Relaxed surfaces of ThPt3 (P63/mmc)

Miller indices refer to the conventional cell with roughly a = 5.9 Å, c = 9.9 Å. A slab's termination, or an adsorbate's site, needn't be the most stable one. Unless it was free, the lattice is the bulk crystal's, which may come from another functional.

A (0001) slab (12 Pt and 4 Th atoms), relaxed in RPBE with the first 8 atoms held:
16
Lattice="5.9955 0 0 -2.9977 5.1922 0 0 0 23.0996" pbc="T T F"
Th 0 3.461 6.555
Pt 1.478 0.853 6.654
Pt 4.518 0.853 6.654
Pt 2.998 3.486 6.654
Th 0 0 9.053
Pt 2.998 0 9.053
Pt -1.499 2.596 9.053
Pt 1.499 2.596 9.053
Pt 0 1.791 11.54
Pt -1.447 4.297 11.54
Pt 1.447 4.297 11.54
Th 2.998 1.731 11.603
Th 0 0 14.01
Pt 2.998 0.04 13.995
Pt 1.533 2.576 13.995
Pt 4.462 2.576 13.995

A (0001) slab with O added as an adsorbate (1 O, 12 Pt and 4 Th atoms), relaxed in RPBE with the first 8 atoms held:
17
Lattice="5.9955 0 0 -2.9977 5.1922 0 0 0 23.0996" pbc="T T F"
Th 0 0 6.6
Pt 2.998 0.053 6.633
Pt 1.545 2.569 6.633
Pt 4.45 2.569 6.633
Th 2.998 1.731 9.053
Pt 0 1.816 9.053
Pt -1.425 4.284 9.053
Pt 1.425 4.284 9.053
Th 0.028 0.016 11.485
Pt 1.484 2.64 11.55
Pt 0.031 5.158 11.55
Pt -1.471 2.612 11.65
Pt 1.544 0.891 13.825
Pt 4.541 0.979 13.918
Pt 3.118 3.443 13.918
Th 0.051 3.491 14.261
O 1.711 4.45 15.264

A (0001) slab with CO added as an adsorbate (1 C, 1 O, 12 Pt and 4 Th atoms), relaxed in RPBE with the first 8 atoms held:
18
Lattice="5.9955 0 0 -2.9977 5.1922 0 0 0 23.0996" pbc="T T F"
Th 0 0 6.6
Pt 2.998 0.053 6.633
Pt 1.545 2.569 6.633
Pt 4.45 2.569 6.633
Th 2.998 1.731 9.053
Pt 0 1.816 9.053
Pt -1.425 4.284 9.053
Pt 1.425 4.284 9.053
Th 2.998 5.166 11.492
Pt 2.998 0.001 11.647
Pt -1.456 2.597 11.586
Pt 1.456 2.597 11.586
Pt 2.998 3.382 13.932
Pt 1.487 0.869 14.069
Pt 4.508 0.869 14.069
Th 0 3.512 14.1
C 0 0.697 15.498
O 0 0.601 16.687

A (0001) slab with CO added as an adsorbate (1 C, 1 O, 12 Pt and 4 Th atoms), relaxed in RPBE with the first 8 atoms held:
18
Lattice="5.9955 0 0 -2.9977 5.1922 0 0 0 23.0996" pbc="T T F"
Th 0 0 6.6
Pt 2.998 0.053 6.633
Pt 1.545 2.569 6.633
Pt 4.45 2.569 6.633
Th 2.998 1.731 9.053
Pt 0 1.816 9.053
Pt -1.425 4.284 9.053
Pt 1.425 4.284 9.053
Th 0 0 11.479
Pt -1.48 2.607 11.616
Pt 1.48 2.607 11.616
Pt 0 5.171 11.616
Pt 1.492 0.861 14.05
Pt 4.504 0.861 14.05
Th 0 3.461 14.102
Pt 2.998 3.47 14.05
C 0 0 15.379
O 0 0 16.583
